Relaxed surfaces of Ti2CN (R-3m)

Miller indices refer to the conventional cell with roughly a = 3.0 Å, c = 14.8 Å. A slab's termination, or an adsorbate's site, needn't be the most stable one. Unless it was free, the lattice is the bulk crystal's, which may come from another functional.

A (10-14) slab (4 C, 4 N and 8 Ti atoms), relaxed in RPBE:
16
Lattice="3.0488 0 0 0 6.1111 0 0 0 21.1895" pbc="T T F"
C 1.524 4.576 7.322
N 1.524 1.536 7.351
Ti 0 0.003 7.455
Ti 0 3.062 7.489
Ti 1.524 1.504 9.548
N 0 3.057 9.476
Ti 1.524 4.607 9.549
C 0 6.108 9.49
Ti 0 0.017 11.642
Ti 0 3.026 11.641
C 1.524 1.525 11.699
N 1.524 4.575 11.713
Ti 1.524 1.518 13.735
Ti 1.524 4.57 13.7
N 0 6.097 13.839
C 0 3.056 13.868

A (10-14) slab with H added as an adsorbate (8 C, 1 H, 8 N and 16 Ti atoms), relaxed in RPBE with the first 16 atoms held:
33
Lattice="6.0976 0 0 0 6.1111 0 0 0 21.1895" pbc="T T F"
N 1.524 1.536 6.101
N 4.573 1.536 6.101
C 1.524 4.576 6.072
C 4.573 4.576 6.072
Ti 0 0.003 6.205
Ti 3.049 0.003 6.205
Ti 0 3.062 6.239
Ti 3.049 3.062 6.239
N 0 3.057 8.226
N 3.049 3.057 8.226
C 0 6.108 8.24
C 3.049 6.108 8.24
Ti 1.524 1.504 8.298
Ti 4.573 1.504 8.298
Ti 1.524 4.607 8.299
Ti 4.573 4.607 8.299
Ti 0 0.018 10.387
Ti 3.049 0.014 10.37
C 1.523 1.526 10.446
C 4.575 1.526 10.446
Ti 0 3.024 10.381
Ti 3.049 3.023 10.381
N 1.524 4.575 10.458
N 4.574 4.575 10.458
Ti 1.561 4.601 12.421
Ti 4.537 4.601 12.421
Ti 1.554 1.49 12.462
Ti 4.544 1.49 12.462
C 3.049 3.057 12.617
N 0 6.094 12.592
N 3.049 6.097 12.608
C 0 3.054 12.705
H 0.001 3.086 13.827

A (10-14) slab with H added as an adsorbate (8 C, 1 H, 8 N and 16 Ti atoms), relaxed in RPBE with the first 16 atoms held:
33
Lattice="6.0976 0 0 0 6.1111 0 0 0 21.1895" pbc="T T F"
N 1.524 1.536 6.101
N 4.573 1.536 6.101
C 1.524 4.576 6.072
C 4.573 4.576 6.072
Ti 0 0.003 6.205
Ti 3.049 0.003 6.205
Ti 0 3.062 6.239
Ti 3.049 3.062 6.239
N 0 3.057 8.226
N 3.049 3.057 8.226
C 0 6.108 8.24
C 3.049 6.108 8.24
Ti 1.524 1.504 8.298
Ti 4.573 1.504 8.298
Ti 1.524 4.607 8.299
Ti 4.573 4.607 8.299
Ti 0 0.01 10.317
Ti 3.049 0.022 10.4
Ti 0 3.023 10.399
Ti 3.049 3.032 10.367
C 1.518 1.518 10.455
C 4.58 1.518 10.455
N 1.518 4.582 10.465
N 4.58 4.582 10.465
Ti 1.559 4.54 12.445
Ti 4.538 4.54 12.445
Ti 1.555 1.557 12.486
Ti 4.543 1.558 12.486
C 0 3.064 12.627
C 3.049 3.059 12.645
N 3.049 6.097 12.607
N 0 6.108 12.914
H 0 6.068 13.95
